Relaxed structures from a DFT study of interstitial H near the interface of HfO2/SiO2 on Si(001)

They can include metastable forms and reference structures, such as a clean host or a free molecule. Learned potentials proposed many of the starting structures, and made any amorphous part.

A periodic cell (H9Hf66O260Si244, net moment 1 μB), relaxed in HSE06:
579
Lattice="10.8885 10.8885 0 -10.8885 10.8885 0 1.0762 -0.3654 37.9438" pbc="T T T"
O -2.568 8.113 0.205
O -8.033 13.612 0.153
O 2.851 13.613 0.15
O -2.568 18.998 0.208
Si -1.424 9.264 0.261
Si -6.856 14.735 0.288
Si 4.029 14.735 0.285
Si -1.425 20.15 0.262
Si 1.597 1.725 0.419
Si 2.006 7.05 0.371
Si -6.783 9.385 0.422
Si 4.104 9.387 0.423
Si 1.594 12.614 0.417
Si 2.005 17.938 0.371
Si -3.684 6.972 0.494
Si -3.686 17.859 0.496
Si -1.711 3.57 0.616
Si -3.382 12.682 0.578
Si 7.505 12.681 0.577
Si -1.712 14.46 0.617
Si 0.244 8.145 1.542
Si 0.244 19.033 1.542
Si -8.058 10.939 1.618
Si 2.827 10.941 1.617
Si 3.026 5.458 1.714
Si -5.254 8.191 1.742
Si 5.633 8.192 1.743
Si -2.406 10.901 1.712
Si 8.481 10.9 1.711
Si -5.217 13.666 1.66
Si 5.668 13.666 1.654
Si 3.025 16.346 1.713
Si -2.578 5.385 1.795
Si -2.579 16.272 1.799
Si 0.102 2.76 1.851
Si 0.1 13.648 1.852
Si -1.102 6.792 2.989
Si -9.362 9.532 2.99
Si 1.525 9.533 2.991
Si -3.856 9.569 3.041
Si 7.032 9.569 3.041
Si -6.619 12.264 2.975
Si 4.268 12.266 2.972
Si -1.103 17.681 2.99
Si -3.971 4.11 3.144
Si 1.558 4.157 3.062
Si -6.549 6.799 3.117
Si 4.34 6.799 3.12
Si 1.557 15.045 3.062
Si -1.107 1.29 3.184
Si -1.107 12.179 3.187
Si -3.966 14.995 3.154
Si -2.548 2.71 4.415
Si 0.21 5.487 4.431
Si -7.979 8.188 4.374
Si -2.485 8.162 4.362
Si 2.908 8.191 4.374
Si -5.261 10.913 4.377
Si 5.626 10.915 4.374
Si -7.963 13.626 4.37
Si -2.542 13.595 4.428
Si 2.925 13.627 4.369
Si 0.211 16.376 4.432
Si -2.486 19.051 4.361
Si -5.249 5.466 4.525
Si 5.64 5.466 4.529
Si -10.634 10.833 4.484
Si 0.254 10.834 4.487
Si -6.608 9.541 5.748
Si 4.281 9.543 5.748
Si -1.169 4.09 5.751
Si 4.247 4.081 5.792
Si -3.836 6.834 5.791
Si 1.565 6.846 5.767
Si 7.054 6.835 5.793
Si -1.155 9.495 5.784
Si -9.288 12.258 5.774
Si -3.91 12.251 5.769
Si 1.603 12.259 5.777
Si 6.978 12.257 5.76
Si -1.16 14.979 5.762
Si 4.248 14.97 5.79
Si 1.566 17.734 5.767
Si -1.154 20.384 5.782
Si 0.195 2.724 7.104
Si -2.501 5.448 7.149
Si 2.905 5.473 7.12
Si -5.233 8.189 7.123
Si 5.656 8.193 7.122
Si -7.942 10.903 7.146
Si -2.53 10.884 7.1
Si 2.948 10.906 7.147
Si 8.359 10.892 7.088
Si -5.256 13.616 7.127
Si 0.21 13.616 7.119
Si 5.635 13.619 7.123
Si 2.907 16.361 7.12
Si 0.204 8.158 7.153
Si -2.5 16.336 7.152
Si 0.203 19.045 7.152
Si 1.532 4.117 8.449
Si -1.178 1.357 8.458
Si -3.892 4.082 8.481
Si -6.599 6.809 8.476
Si -1.151 6.808 8.52
Si 4.293 6.809 8.475
Si -9.323 9.527 8.484
Si -3.868 9.546 8.484
Si 1.569 9.528 8.485
Si 7.024 9.559 8.47
Si -1.176 12.249 8.459
Si -6.586 12.268 8.505
Si 4.312 12.27 8.505
Si -3.896 14.972 8.482
Si 1.557 15.005 8.473
Si -1.15 17.697 8.521
Si 2.914 2.787 9.787
Si -5.241 5.448 9.844
Si 5.643 5.445 9.847
Si -7.943 8.178 9.844
Si 2.952 8.181 9.844
Si 8.356 8.192 9.844
Si -5.204 10.91 9.849
Si 0.166 10.87 9.813
Si 5.694 10.916 9.847
Si 11.047 10.86 9.816
Si -2.546 13.594 9.835
Si 8.345 13.595 9.837
Si 2.954 13.677 9.816
Si 0.203 5.442 9.864
Si -2.527 8.18 9.862
Si 0.206 16.33 9.869
Si 1.55 1.378 11.044
Si 1.568 12.266 11.049
Si -1.206 4.084 11.176
Si 4.271 4.109 11.216
Si -3.903 6.818 11.204
Si 1.58 6.819 11.197
Si 6.985 6.828 11.188
Si -6.539 9.532 11.181
Si -1.187 9.542 11.248
Si 4.363 9.536 11.176
Si -1.2 14.962 11.174
Si 1.578 17.707 11.206
Si 9.698 9.527 11.251
Si -3.869 12.243 11.264
Si 7.026 12.245 11.268
Si 4.317 14.995 11.252
Si 0.171 2.653 12.411
Si -7.939 10.965 12.375
Si 2.979 10.979 12.378
Si 0.189 13.545 12.409
Si -2.535 16.376 12.517
Si -2.55 5.465 12.553
Si 2.963 5.522 12.587
Si -5.21 8.181 12.618
Si 0.219 8.175 12.558
Si 5.683 8.181 12.615
Si -5.299 13.593 12.565
Si 5.68 13.621 12.637
Si 2.969 16.408 12.586
Si 0.206 19.045 12.576
Si -2.575 10.844 12.683
Si 8.329 10.847 12.68
Si 1.527 4.046 13.68
Si -9.232 9.599 13.726
Si 1.688 9.599 13.709
Si 1.545 14.927 13.688
Si -4.236 15.306 13.692
Si -1.156 6.816 13.909
Si -1.033 12.14 13.871
Si -6.632 12.19 13.902
Si 4.287 12.205 13.909
Si 9.785 12.209 13.905
Si -1.163 17.673 13.938
Si -6.636 6.922 14.035
Si 4.21 6.973 14.028
Si 7.016 15.012 14.004
Si -3.887 9.474 14.143
Si 7.005 9.476 14.133
H -3.196 14.263 14.752
Si 2.612 2.521 15.039
Si 0.046 5.178 15.043
Si 0.557 0.186 15.145
Si 0.605 11.043 15.132
Si 2.63 13.404 15.052
Si 0.072 16.046 15.068
Si -2.161 2.967 15.166
Si -7.614 8.778 15.198
Si 3.274 8.808 15.204
Si -5.797 10.403 15.209
Si 5.105 10.41 15.213
Si -5.031 5.765 15.295
Si 5.772 5.852 15.301
Si -1.923 13.645 15.351
Si -2.641 7.839 15.452
Si 8.231 7.836 15.454
O 1.553 1.402 15.577
O -1.048 4.084 15.643
O 1.569 12.28 15.581
O -3.825 6.764 15.749
O -0.96 14.908 15.718
O 7.04 6.769 15.757
H 0.832 5.799 16.131
H 0.864 16.692 16.137
O 3.05 3.323 16.38
O 3.038 14.222 16.394
O 0.328 10.246 16.538
O 8.182 13.089 16.502
H -5.524 10.841 16.608
H 5.39 10.844 16.611
O 0.325 21.149 16.552
O 5.099 5.415 16.713
O 2.505 8.675 16.678
O -2.47 12.903 16.687
O 5.132 16.284 16.706
O 2.498 19.553 16.67
O -1.968 8.082 16.939
O -1.982 18.976 16.939
Si 1.295 9.373 17.524
Si 1.295 20.261 17.521
O -4.318 14.443 17.703
Si 2.619 3.367 17.936
Si 2.601 14.279 17.948
O 6.509 14.457 17.901
O -0.819 5.922 17.989
Si 7.889 13.618 18
O -0.826 16.821 17.988
O 1.115 4.004 18.092
Si -2.971 13.609 18.059
O 1.089 14.891 18.102
Si -5.513 15.485 18.067
Si 5.334 15.541 18.115
Si -1.084 7.508 18.184
O 0.346 8.26 18.209
Si -1.093 18.407 18.182
O 0.34 19.151 18.202
O -1.628 3.479 18.475
O -8.223 12.769 18.538
O 3.908 4.126 18.601
Si -0.354 4.504 18.642
O 2.681 12.795 18.555
O -1.649 14.415 18.567
O 3.849 15.092 18.616
O -8.917 10.256 18.695
O 1.96 10.277 18.689
Si -0.356 15.423 18.675
O 7.48 12.407 18.964
O -3.512 12.519 19.094
O 6.021 5.471 19.265
O -4.945 5.585 19.29
Si -8.819 11.649 19.517
Si 2.074 11.665 19.517
O -1.86 7.75 19.616
O -1.86 18.65 19.619
O 0.569 1.272 19.889
O 0.581 12.189 19.898
O -4.223 10.113 19.99
O 6.668 10.093 19.973
O -0.163 4.743 20.216
Si 7.538 11.45 20.249
O -0.137 15.685 20.24
Si -3.354 11.463 20.291
O -1.75 11.188 20.395
O 9.13 11.156 20.448
Si -4.509 5.208 20.805
Si -4.497 16.062 20.81
O -7.951 11.496 20.865
O 2.942 11.495 20.862
Si -0.495 11.943 21.048
Si -0.495 1.042 21.055
O -3.068 4.555 21.087
O -3.061 15.425 21.137
Si -1.687 7.996 21.213
Si -1.687 18.888 21.216
Hf -4.893 8.824 21.309
Hf 5.995 8.81 21.291
O -5.614 15.057 21.447
O 5.274 15.074 21.44
O -4.517 6.681 21.503
O 6.366 6.664 21.472
O -0.529 8.96 21.599
O 7.074 12.111 21.638
O -0.534 19.85 21.616
O 3.25 5.777 21.67
O -3.763 12.074 21.712
O 3.244 16.671 21.675
Hf -1.175 4.478 21.822
Hf -1.16 15.373 21.836
O -0.853 2.427 21.894
O -6.737 8.25 21.878
O 4.15 8.248 21.877
O -0.853 13.322 21.898
O -3.032 8.571 22.03
O 7.848 8.562 22.028
O -1.569 6.588 22.068
O 1.556 7.722 22.149
O -1.568 17.479 22.068
O 2.851 3.166 22.181
Si 3.885 4.388 22.203
O 2.852 14.058 22.177
Si 3.884 15.282 22.2
O 1.557 18.617 22.155
O 0.156 0.294 22.337
O 0.136 11.18 22.332
Si 3.016 7.207 22.37
Si 3.016 18.101 22.374
O -5.482 10.279 22.599
O 5.416 10.273 22.575
Hf -7.746 11.943 22.781
Hf 3.138 11.947 22.776
Hf 0.696 9.252 23.123
Hf 0.697 20.143 23.133
O 0.386 4.818 23.151
O 0.394 15.716 23.162
Hf -3.312 6.65 23.322
O -8.295 9.98 23.289
O 2.591 9.98 23.276
Hf -3.313 17.534 23.312
Hf 6.579 11.751 23.526
Hf -4.31 11.739 23.576
O -5.995 12.843 23.593
O 4.893 12.842 23.575
O 1.587 1.834 23.726
O 1.581 12.726 23.716
O -4.419 5.028 23.829
O -4.419 15.916 23.831
O 3.836 4.624 23.855
O -2.036 4.882 23.944
O 3.838 15.512 23.854
O -2.032 15.77 23.949
Hf -0.451 1.561 23.95
O 3.347 7.232 24.042
O -5.01 7.626 24.044
O 5.878 7.623 24.032
Hf -0.455 12.448 23.952
O -2.48 12.892 24.035
O 8.406 12.889 24.003
O 3.347 18.123 24.048
Hf -6.451 9.21 24.14
Hf 4.441 9.211 24.121
Hf 1.841 3.846 24.18
Hf 1.844 14.734 24.185
Hf -0.467 6.05 24.728
O 0.57 7.846 24.656
O -0.25 10.629 24.735
O 10.637 10.63 24.736
Hf -0.467 16.94 24.736
O 0.57 18.735 24.666
O -2.166 7.455 24.783
O -2.173 18.338 24.78
O -4.673 10.157 24.923
O 6.215 10.169 24.894
Hf 5.041 5.938 24.992
Hf -3.388 14.517 25.022
Hf 7.498 14.513 25.016
Hf 5.042 16.825 24.994
O -7.175 11.234 25.079
O 3.708 11.237 25.064
O 0.114 3.079 25.261
O 0.118 13.966 25.264
O 1.372 5.502 25.455
O 6.575 12.579 25.529
O 1.371 16.389 25.467
O -4.316 12.578 25.556
Hf -6.355 13.096 25.723
Hf 4.538 13.091 25.71
O 2.71 3.024 25.898
O 2.715 13.908 25.896
O -5.306 14.914 25.935
O 5.584 14.911 25.932
Hf 2.152 7.333 26.008
O -7.183 8.788 26.038
O 3.705 8.79 26.021
Hf 2.153 18.219 26.017
O -4.194 6.283 26.333
O 6.69 6.287 26.335
O 3.75 6.043 26.509
O -2.283 9.783 26.529
O 8.606 9.78 26.52
O 3.753 16.929 26.511
O -1.104 6.011 26.605
O -1.109 16.901 26.61
Hf -2.59 7.593 26.784
Hf 8.296 7.595 26.782
Hf -0.363 10.445 26.791
Hf 10.525 10.442 26.792
Hf -4.067 10.653 26.782
Hf 6.824 10.658 26.755
O 1.455 0.787 26.861
O -2.905 3.767 26.912
O 1.277 9.135 26.872
Hf -7.872 10.485 26.921
Hf 3.018 10.484 26.91
O 1.456 11.676 26.86
O -2.906 14.661 26.919
O 1.278 20.023 26.878
O -0.961 1.47 27.047
O -0.96 12.361 27.053
Hf 0.933 2.724 27.164
Hf 0.934 13.613 27.165
O 4.692 11.796 27.347
O -6.201 11.801 27.361
O -4.379 8.827 27.576
O 6.502 8.84 27.565
Hf -4.38 4.929 27.899
Hf -4.383 15.823 27.902
O -0.916 7.945 28.022
O -0.917 18.835 28.023
O 1.937 6.914 28.065
O 1.942 17.804 28.072
O -0.506 3.926 28.204
O -3.627 12.04 28.201
O 7.258 12.04 28.185
O -0.504 14.819 28.207
O 2.238 3.798 28.323
O 2.24 14.685 28.323
Hf -2.018 13.403 28.388
Hf 8.869 13.399 28.383
Hf 3.372 5.483 28.493
O -2.865 6.184 28.547
O -5.983 14.58 28.47
O 4.907 14.577 28.468
Hf 3.376 16.368 28.495
O -2.869 17.079 28.549
Hf -0.933 5.871 28.747
O 5.211 6.412 28.849
Hf -0.937 16.761 28.75
O -5.673 6.405 28.852
O -8.122 9.731 28.882
O 2.772 9.728 28.871
O -0.268 10.339 28.87
O 10.619 10.341 28.871
Hf 0.83 8.523 28.976
Hf 0.828 19.412 28.979
Hf -5.296 12.786 29.21
Hf 5.592 12.779 29.206
O 0.92 1.88 29.363
Hf -5.121 8.34 29.401
Hf 5.765 8.35 29.394
O 0.918 12.769 29.361
O -3.594 14.37 29.416
O 7.295 14.366 29.412
O -5.487 10.492 29.651
O 5.399 10.5 29.654
O -7.16 12.409 29.908
O 3.725 12.409 29.899
O 0.175 6.948 30.111
O 0.174 17.836 30.113
Hf 2.353 2.984 30.207
Hf 2.352 13.871 30.206
O -1.621 12.773 30.274
O 9.265 12.77 30.27
O 2.892 5.117 30.377
O -3.511 8.223 30.385
O 7.373 8.229 30.381
O 2.892 16.004 30.378
Hf -7.28 10.379 30.529
Hf 3.602 10.379 30.525
Hf 0.001 11.385 30.584
Hf 10.89 11.385 30.586
O -1.347 4.655 30.764
O -1.349 15.546 30.765
O -6.476 8.494 30.904
O 4.412 8.498 30.9
O 0.906 9.369 30.882
O 0.897 20.257 30.886
O 5.852 13.39 31.246
O -5.035 13.391 31.251
Hf -2.962 14.14 31.406
Hf 7.926 14.14 31.402
O 1.94 0.856 31.608
O 1.94 11.747 31.606
O 1.065 3.697 31.669
O 1.063 14.585 31.668
Si -3.172 8.416 31.95
Si 7.713 8.419 31.946
Si -0.304 4.504 31.977
Si -0.305 15.392 31.977
O 3.512 3.399 32.064
O -3.817 4.93 32.093
Hf 0.276 7.874 32.141
O 3.51 14.286 32.063
O -3.816 15.82 32.096
Hf 0.271 18.761 32.143
O -1.712 7.855 32.2
O -1.717 18.743 32.197
O 2.403 7.224 32.26
O -3.419 9.96 32.331
O 7.468 9.962 32.329
O -1.008 10.993 32.278
O 9.879 10.996 32.28
O 2.401 18.111 32.262
Hf 2.52 5.199 32.462
Si -6.062 13.493 32.517
Si 4.826 13.492 32.514
Hf 2.518 16.086 32.462
O 0.357 5.823 32.616
O -3.07 12.604 32.637
O 7.818 12.607 32.635
O 0.355 16.71 32.618
O -7.68 9.849 32.703
O 3.207 9.85 32.7
O -4.375 7.598 32.767
O 6.51 7.6 32.764
Si -2.474 11.145 32.932
Si 8.413 11.148 32.931
O -6.644 12.015 32.88
O 4.244 12.014 32.879
O 4.734 5.965 32.952
Hf -6.831 7.964 32.967
Hf 4.06 7.966 32.964
Si -8.152 11.37 32.997
Si 2.736 11.371 32.995
O 4.735 16.853 32.954
O -1.106 3.6 33.093
Si -4.506 5.949 33.103
Si 6.381 5.951 33.104
O -1.109 14.488 33.091
O 0.296 8.718 33.934
O -5.462 14.198 33.857
O 5.426 14.197 33.854
O 0.292 19.606 33.936
O 1.917 0.787 34.316
O 1.915 11.676 34.313
O 2.443 5.221 34.421
O 2.442 16.108 34.421
O -3.698 5.845 34.515
O -3.702 16.738 34.517
O -2.62 10.964 34.554
O 8.265 10.966 34.553
Si -0.9 14.33 34.75
Si -0.898 3.441 34.751
O 3.42 7.634 34.819
O 3.417 18.521 34.822
O 0.624 2.885 35.1
O 0.622 13.774 35.098
O 3.485 2.525 35.341
O -1.258 4.91 35.304
O -1.626 7.461 35.252
O -2.092 13.396 35.269
O 3.484 13.413 35.339
O 8.798 13.397 35.269
O -1.262 15.799 35.303
O -1.629 18.349 35.254
Si 2.448 6.471 35.441
Si -0.135 8.14 35.367
Si -5.779 13.676 35.383
Si 5.107 13.677 35.381
Si 2.446 17.357 35.441
Si -0.137 19.027 35.368
Si 1.955 1.949 35.456
Si -2.405 6.061 35.485
O -4.686 12.459 35.52
O 6.202 12.461 35.521
Si 1.953 12.838 35.453
Si -2.408 16.95 35.486
Si -3.074 12.135 35.568
Si 7.814 12.137 35.567
O 0.942 6.994 35.73
O 0.939 17.88 35.729
O -0.087 9.217 36.611
O -5.456 14.677 36.63
O 5.429 14.679 36.627
O -0.089 20.104 36.612
O 1.87 1.25 36.913
O 2.87 5.905 36.905
O 1.867 12.138 36.911
O 2.867 16.792 36.906
O -3.032 6.003 36.979
O -3.033 16.889 36.981
O -2.743 11.682 37.071
O 8.147 11.682 37.069
H -0.159 3.626 37.228
H -5.06 9.588 37.154
H 5.824 9.595 37.156
H -0.159 14.518 37.23
O -6.793 7.891 37.897
O 4.095 7.892 37.897
